Relaxed surfaces of Ni4Nb2O9 (Pbcn)

Miller indices refer to the conventional cell with roughly a = 8.8 Å, b = 5.1 Å, c = 14.3 Å. A slab's termination, or an adsorbate's site, needn't be the most stable one. Unless it was free, the lattice is the bulk crystal's, which may come from another functional.

A (100) slab (16 Nb, 32 Ni and 72 O atoms), relaxed in r2SCAN+U:
120
Lattice="5.0776 0 0 0 14.343 0 0 0 30.8467" pbc="T T F"
O 1.527 6.007 7.334
O 3.551 13.178 7.334
O 1.332 1.412 7.545
O 3.745 8.584 7.545
O 3.242 3.61 7.556
Ni 5.064 7.119 7.609
O 1.836 10.782 7.556
Ni 0.014 14.291 7.609
Ni 4.912 2.695 7.671
Ni 0.166 9.866 7.671
Nb 2.485 5.076 8.557
Nb 2.593 12.248 8.557
O 4.079 1.191 8.786
O 0.998 8.363 8.786
O 0.978 3.622 8.898
O 4.177 5.953 8.912
O 4.1 10.794 8.898
O 0.901 13.124 8.912
Nb 2.385 2.07 9.07
Nb 2.693 9.241 9.07
O 3.205 3.557 10.145
O 1.873 10.728 10.145
Ni 5.005 4.508 10.325
O 1.653 5.799 10.313
Ni 0.054 7.128 10.346
Ni 0.073 11.68 10.325
O 3.425 12.97 10.313
Ni 5.024 14.299 10.346
O 1.613 1.06 10.385
O 3.464 8.231 10.385
O 4.189 1.051 11.76
Ni 2.516 4.491 11.788
O 4.205 5.797 11.794
Ni 2.578 7.15 11.799
O 0.889 8.223 11.76
Ni 2.561 11.663 11.788
O 0.873 12.969 11.794
Ni 2.5 14.321 11.799
O 0.728 3.584 11.934
O 4.35 10.756 11.934
Nb 0.001 2.087 12.976
Nb 5.076 9.258 12.976
O 3.604 3.599 13.235
O 1.676 5.955 13.195
O 1.474 10.771 13.235
O 3.402 13.127 13.195
O 1.683 1.241 13.283
O 3.395 8.412 13.283
Nb 0.002 5.1 13.509
Nb 5.076 12.271 13.509
O 0.751 3.614 14.544
O 4.327 10.785 14.544
Ni 2.579 0.04 14.675
O 4.219 1.4 14.686
Ni 2.54 2.692 14.667
O 4.195 6.14 14.728
Ni 2.499 7.212 14.675
O 0.859 8.571 14.686
Ni 2.538 9.864 14.667
O 0.883 13.312 14.728
O 1.656 6.14 16.119
O 3.422 13.312 16.119
Ni 0.04 0.04 16.171
O 1.68 1.4 16.161
Ni 0.001 2.692 16.18
Ni 5.037 7.212 16.171
O 3.398 8.571 16.161
Ni 5.076 9.864 16.18
O 3.29 3.614 16.303
O 1.788 10.785 16.303
Nb 2.54 5.1 17.338
Nb 2.537 12.271 17.338
O 4.222 1.241 17.563
O 1.065 3.599 17.612
O 0.856 8.412 17.563
O 4.013 10.771 17.612
O 4.215 5.955 17.652
O 0.863 13.127 17.652
Nb 2.54 2.087 17.871
Nb 2.538 9.258 17.871
O 3.267 3.584 18.912
O 1.811 10.756 18.912
Ni 0.039 7.15 19.048
Ni 5.039 14.321 19.048
O 1.65 1.051 19.087
Ni 5.055 4.491 19.059
O 1.666 5.797 19.053
O 3.427 8.223 19.087
Ni 0.023 11.663 19.059
O 3.412 12.969 19.053
O 4.152 1.06 20.462
Ni 2.466 4.508 20.522
O 4.192 5.799 20.534
Ni 2.593 7.128 20.501
O 0.925 8.231 20.462
Ni 2.612 11.68 20.522
O 0.886 12.97 20.534
Ni 2.485 14.299 20.501
O 0.666 3.557 20.702
O 4.412 10.728 20.702
Nb 4.924 2.07 21.777
Nb 0.154 9.241 21.777
O 3.516 3.622 21.949
O 1.638 5.953 21.935
O 1.561 10.794 21.949
O 3.439 13.124 21.935
O 1.54 1.191 22.06
O 3.537 8.363 22.06
Nb 5.024 5.076 22.29
Nb 0.054 12.248 22.29
Ni 2.373 2.695 23.176
Ni 2.525 7.119 23.238
Ni 2.705 9.866 23.176
Ni 2.552 14.291 23.238
O 3.871 1.412 23.302
O 0.703 3.61 23.29
O 1.206 8.584 23.302
O 4.375 10.782 23.29
O 4.066 6.007 23.513
O 1.012 13.178 23.513

A (110) slab (24 Nb, 48 Ni and 108 O atoms), relaxed in r2SCAN+U:
180
Lattice="10.1024 0 0 0 14.343 0 0 0 26.5603" pbc="T T F"
O 2.451 1.509 7.402
O 7.502 5.663 7.402
O 0.179 8.276 7.382
O 5.23 13.239 7.382
O 7.424 1.11 7.452
O 2.372 6.061 7.452
O 5.18 8.712 7.48
O 0.129 12.803 7.48
Ni 3.78 0.106 7.591
Ni 3.958 2.779 7.58
O 0.627 3.605 7.576
O 5.678 3.567 7.576
Ni 9.009 4.392 7.58
Ni 8.831 7.066 7.591
Ni 3.826 7.305 7.622
Ni 3.66 9.963 7.611
O 1.905 10.703 7.632
O 6.957 10.811 7.632
Ni 8.711 11.552 7.611
Ni 8.878 14.21 7.622
Nb 1.186 2.14 8.748
Nb 6.237 5.031 8.748
Nb 0.944 9.216 8.725
Nb 5.995 12.299 8.725
O 9.849 1.001 8.835
Nb 6.693 2.009 8.849
Nb 1.641 5.163 8.849
O 4.797 6.171 8.835
O 7.859 8.158 8.85
O 2.808 13.356 8.85
O 4.726 1.377 8.862
O 7.96 3.509 8.929
O 2.909 3.662 8.929
O 9.777 5.795 8.862
O 2.884 8.555 8.883
Nb 6.396 9.286 8.935
Nb 1.345 12.229 8.935
O 7.935 12.96 8.883
O 9.75 10.668 8.964
O 4.698 10.846 8.964
O 0.633 3.549 10.134
O 5.684 3.622 10.134
O 6.971 10.726 10.197
O 1.92 10.789 10.197
O 7.198 1.043 10.341
O 2.147 6.128 10.341
O 5.379 8.442 10.347
O 0.327 13.073 10.347
Ni 3.786 0.005 10.352
O 2.188 1.387 10.354
Ni 3.934 2.691 10.386
Ni 8.985 4.481 10.386
O 7.239 5.784 10.354
Ni 3.816 7.18 10.398
Ni 8.837 7.166 10.352
O 0.418 8.367 10.362
Ni 3.717 9.869 10.423
Ni 8.768 11.645 10.423
O 5.47 13.148 10.362
Ni 8.867 14.335 10.398
Ni 1.25 0.002 11.781
O 4.622 1.23 11.772
O 9.745 1.224 11.818
Ni 1.3 2.674 11.788
Ni 6.351 4.497 11.788
O 4.693 5.948 11.818
O 9.673 5.942 11.772
Ni 1.24 7.186 11.807
Ni 6.301 7.169 11.781
O 7.96 8.219 11.79
O 2.919 8.547 11.824
Ni 1.179 9.858 11.807
Ni 6.23 11.656 11.807
O 7.97 12.968 11.824
O 2.909 13.295 11.79
Ni 6.291 14.329 11.807
O 3.087 3.605 11.959
O 8.138 3.567 11.959
O 4.458 10.756 12.041
O 9.51 10.758 12.041
Nb 8.642 2.073 13.126
Nb 3.591 5.098 13.126
Nb 8.558 9.254 13.174
Nb 3.507 12.26 13.174
O 7.137 1.041 13.269
O 2.134 1.386 13.291
O 0.277 3.601 13.267
O 5.328 3.571 13.267
O 7.185 5.785 13.291
O 2.086 6.13 13.269
O 5.464 8.213 13.291
O 0.365 8.558 13.269
O 7.274 10.742 13.293
O 2.222 10.772 13.293
O 5.416 12.957 13.269
O 0.413 13.302 13.291
Nb 4.043 2.083 13.387
Nb 9.094 5.089 13.387
Nb 3.959 9.245 13.434
Nb 9.011 12.27 13.434
O 3.092 3.587 14.52
O 8.143 3.585 14.52
O 4.463 10.738 14.601
O 9.514 10.776 14.601
O 9.683 1.375 14.736
O 4.632 5.796 14.736
O 2.857 8.395 14.743
O 7.908 13.119 14.743
Ni 1.26 0.014 14.754
O 4.642 1.048 14.771
Ni 1.32 2.687 14.753
Ni 6.371 4.485 14.753
O 9.693 6.124 14.771
Ni 1.249 7.174 14.78
Ni 6.311 7.157 14.754
O 7.979 8.401 14.788
Ni 1.199 9.846 14.772
Ni 6.25 11.669 14.772
O 2.928 13.113 14.788
Ni 6.3 14.341 14.78
Ni 8.885 2.698 16.137
Ni 3.833 4.474 16.137
Ni 8.786 0.008 16.162
O 2.081 1.195 16.198
O 7.223 1.27 16.213
O 2.172 5.901 16.213
O 7.132 5.976 16.198
Ni 3.734 7.163 16.162
Ni 8.815 7.177 16.208
O 5.403 8.215 16.22
O 0.311 8.559 16.206
Ni 8.667 9.862 16.174
Ni 3.616 11.652 16.174
O 5.363 12.956 16.206
O 0.352 13.3 16.22
Ni 3.764 14.338 16.208
O 0.579 3.617 16.363
O 5.63 3.554 16.363
O 1.866 10.721 16.427
O 6.917 10.794 16.427
Nb 6.206 2.114 17.625
O 2.852 3.497 17.596
O 7.903 3.675 17.596
Nb 1.154 5.057 17.625
O 4.641 10.681 17.632
O 9.693 10.834 17.632
O 4.743 0.987 17.711
O 9.718 1.384 17.677
O 4.666 5.788 17.677
O 9.794 6.185 17.711
O 2.753 8.172 17.725
O 7.876 8.548 17.699
Nb 5.909 9.18 17.711
Nb 0.858 12.334 17.711
O 2.824 12.966 17.699
O 7.804 13.342 17.725
Nb 1.556 2.044 17.835
Nb 6.607 5.127 17.835
Nb 1.313 9.312 17.812
Nb 6.364 12.203 17.812
Ni 8.775 0.133 18.938
Ni 8.942 2.791 18.949
O 0.594 3.532 18.928
O 5.645 3.64 18.928
Ni 3.89 4.38 18.949
Ni 3.724 7.038 18.938
Ni 8.822 7.277 18.969
Ni 8.644 9.951 18.98
O 6.924 10.738 18.984
O 1.873 10.776 18.984
Ni 3.592 11.564 18.98
Ni 3.77 14.237 18.969
O 7.422 1.54 19.08
O 2.371 5.631 19.08
O 5.178 8.282 19.108
O 0.127 13.233 19.108
O 2.32 1.104 19.178
O 7.372 6.067 19.178
O 0.048 8.68 19.158
O 5.1 12.834 19.158

A (101) slab (16 Nb, 32 Ni and 72 O atoms), relaxed in r2SCAN+U:
120
Lattice="5.0776 0 0 0 16.7928 0 0 0 31.1489" pbc="T T F"
O 1.986 4.502 7.314
O 0.862 12.602 7.737
Ni 2.492 11.83 8.391
O 3.336 13.647 8.681
O 3.437 2.379 8.934
Nb 2.662 4.226 8.859
O 4.133 10.838 8.891
O 4.294 5.184 8.964
Nb 4.991 12.912 9.254
Ni 0.058 1.614 9.382
Ni 2.437 15.269 9.392
Ni 0.088 6.753 9.555
O 1.593 0.339 9.866
O 0.821 8.514 9.874
O 0.771 14.476 9.867
O 1.157 3.079 9.956
O 1.427 11.427 9.972
O 1.737 5.754 10.094
Nb 4.994 10.104 10.43
Ni 2.486 7.631 10.672
Ni 0.02 4.532 10.758
Ni 0.094 16.028 10.783
Nb 2.594 1.929 10.92
O 4.272 0.979 11.138
O 4.294 12.113 11.066
O 3.374 15.174 11.103
O 3.357 9.397 11.185
O 3.347 3.659 11.268
O 4.19 6.525 11.346
Ni 2.5 11.414 11.647
Ni 2.558 5.345 12.013
O 0.811 10.31 12.328
O 1.658 7.34 12.447
O 1.701 1.622 12.517
O 0.766 4.65 12.617
O 1.771 13.069 12.574
O 0.849 15.731 12.605
Nb 2.558 14.851 12.727
Ni 5.052 12.196 12.902
Ni 2.475 9.183 13.037
Ni 0.006 0.724 13.113
Nb 5.067 6.776 13.189
O 3.369 11.094 13.607
O 3.626 5.349 13.715
O 4.171 8.287 13.677
O 3.996 13.722 13.697
O 4.237 2.376 13.782
O 3.402 16.359 13.808
Ni 2.517 1.5 14.335
Nb 0.025 3.906 14.272
Ni 5.037 9.956 14.303
Ni 5.074 15.23 14.471
Nb 2.513 12.549 14.724
O 0.77 6.045 14.821
O 1.79 14.379 14.836
O 1.663 9.022 14.85
O 0.837 11.689 14.902
O 1.706 3.342 14.969
O 0.856 0.335 15.069
Ni 2.552 5.307 15.407
Ni 2.526 16.028 15.742
O 4.222 4.208 16.08
O 3.372 1.201 16.18
O 4.241 9.646 16.247
O 3.288 6.956 16.312
O 3.415 12.313 16.299
O 4.307 15.291 16.327
Nb 2.565 8.786 16.425
Ni 0.004 6.106 16.678
Ni 2.561 3.042 16.814
Ni 0.041 11.379 16.846
Nb 5.052 0.637 16.877
O 1.676 4.976 17.341
O 0.84 2.167 17.367
O 1.452 15.986 17.434
O 1.082 7.613 17.452
O 1.708 10.242 17.542
O 0.907 13.048 17.472
Ni 5.072 3.818 18.036
Nb 0.011 14.559 17.96
Ni 2.603 12.153 18.112
Ni 0.025 9.139 18.247
Nb 2.519 6.484 18.422
O 4.229 5.604 18.544
O 4.312 16.685 18.531
O 3.376 2.92 18.632
O 3.306 8.266 18.574
O 3.42 13.995 18.702
O 4.267 11.025 18.821
Ni 2.52 15.99 19.136
Ni 2.578 9.921 19.502
O 0.888 14.81 19.802
O 1.73 0.883 19.881
O 0.806 3.564 20.011
O 1.703 6.161 20.046
O 1.721 11.938 19.964
O 0.784 9.222 20.083
Nb 2.484 2.613 20.229
Ni 5.057 0.011 20.391
Ni 4.984 5.307 20.366
Ni 2.592 13.704 20.477
Nb 0.083 11.231 20.719
O 3.341 15.581 21.055
O 3.921 1.463 21.193
O 3.65 9.908 21.177
O 3.485 4.203 21.283
O 4.306 6.859 21.282
O 4.257 12.821 21.275
Ni 4.989 14.582 21.594
Ni 5.02 2.928 21.767
Ni 2.64 6.067 21.757
Nb 0.087 8.423 21.895
O 1.641 2.164 22.215
O 0.784 16.151 22.185
Nb 2.416 0.316 22.29
O 0.944 10.497 22.258
O 1.742 7.688 22.468
Ni 2.586 9.505 22.758
O 4.216 8.733 23.412
O 3.091 0.04 23.834

A (102) slab (16 Nb, 32 Ni and 72 O atoms), relaxed in r2SCAN+U:
120
Lattice="5.0776 0 0 0 22.6016 0 0 0 25.8648" pbc="T T F"
O 1.146 2.129 7.45
O 4.434 5.635 7.649
O 0.939 17.027 7.666
Ni 0.077 3.628 7.847
O 1.975 14.046 7.785
Ni 0.495 15.174 7.957
O 3.171 10.919 8.209
O 3.477 18.463 8.249
O 1.862 22.164 8.238
O 1.814 7.05 8.28
O 3.385 3.196 8.362
Ni 2.544 8.826 8.445
Ni 2.618 20.41 8.369
Ni 2.718 5.039 8.57
Ni 2.648 16.674 8.566
Nb 2.425 1.509 8.655
Nb 2.343 12.485 8.825
O 4.355 8.407 8.854
O 0.876 19.752 8.908
Nb 0.111 6.674 9.004
Nb 0.063 18.13 9.054
O 4.167 0.689 9.241
Ni 0.174 21.698 9.194
O 0.65 11.981 9.332
O 4.326 15.839 9.256
O 0.913 4.602 9.382
Ni 4.883 10.194 9.361
O 1.616 9.503 10.022
O 3.539 20.717 10.035
O 3.689 5.654 10.169
O 1.526 16.93 10.158
O 1.635 1.817 10.304
O 3.301 13.054 10.285
O 0.795 6.655 10.942
O 4.386 17.922 10.898
Ni 5.004 1.126 11.024
O 0.831 14.194 11.143
O 0.886 21.821 11.133
O 4.22 2.929 11.234
Nb 0.053 4.51 11.177
O 4.153 10.551 11.214
Ni 5.006 12.397 11.188
Nb 0 15.83 11.169
Nb 2.587 21.14 11.544
Ni 2.563 6.144 11.744
Nb 2.463 9.718 11.665
Ni 2.585 17.508 11.756
Ni 2.49 2.267 12.005
O 1.731 4.207 12.04
Ni 2.507 13.533 12.037
O 3.412 15.467 11.995
O 3.282 8.037 12.057
O 1.842 19.34 12.075
O 3.4 0.213 12.163
O 1.614 11.555 12.204
Ni 5.069 7.297 12.691
Ni 0.048 18.677 12.666
O 4.245 5.391 12.789
O 0.899 16.639 12.762
O 1.028 9.021 12.937
O 4.05 20.33 12.928
O 0.832 1.359 13.076
O 4.178 12.713 13.103
Ni 5.03 10.674 13.199
Ni 0.008 22.054 13.173
O 1.677 6.537 13.702
O 3.464 17.796 13.661
O 3.346 2.542 13.825
O 3.235 10.011 13.79
Ni 2.57 15.818 13.828
O 1.796 21.314 13.808
Ni 2.588 4.483 13.859
O 1.666 13.884 13.87
Ni 2.515 0.605 14.121
Ni 2.492 11.843 14.109
Nb 2.614 19.633 14.199
Nb 2.491 8.211 14.321
O 0.857 3.821 14.631
Nb 5.025 2.24 14.687
O 4.192 7.53 14.731
Nb 0 13.521 14.696
O 4.247 15.157 14.722
Ni 0.071 16.955 14.677
O 0.924 18.8 14.651
Ni 0.074 5.624 14.841
O 4.283 0.095 14.923
O 0.692 11.43 14.967
O 3.443 4.932 15.56
O 1.776 16.297 15.58
O 1.389 1.096 15.696
O 3.552 12.421 15.707
O 1.539 8.635 15.83
O 3.462 19.848 15.843
O 4.165 2.148 16.483
O 4.428 17.37 16.533
Ni 0.195 19.157 16.504
O 0.91 6.061 16.623
O 0.751 13.512 16.609
Ni 4.904 7.653 16.671
Nb 5.015 11.221 16.811
Nb 4.967 0.075 16.86
O 4.201 9.6 16.957
Nb 2.735 16.867 17.039
O 0.723 20.944 17.011
Nb 2.653 5.24 17.21
Ni 2.36 1.71 17.295
Ni 2.43 12.677 17.299
Ni 2.534 20.525 17.42
O 1.693 3.554 17.503
Ni 2.459 8.941 17.495
O 3.215 7.187 17.627
O 1.6 10.889 17.615
O 3.264 22.301 17.585
O 1.907 18.433 17.656
Ni 4.582 14.178 17.908
Ni 5 3.122 18.018
O 3.103 15.305 18.08
O 0.643 1.114 18.215
O 4.139 12.324 18.199
O 3.932 4.621 18.415
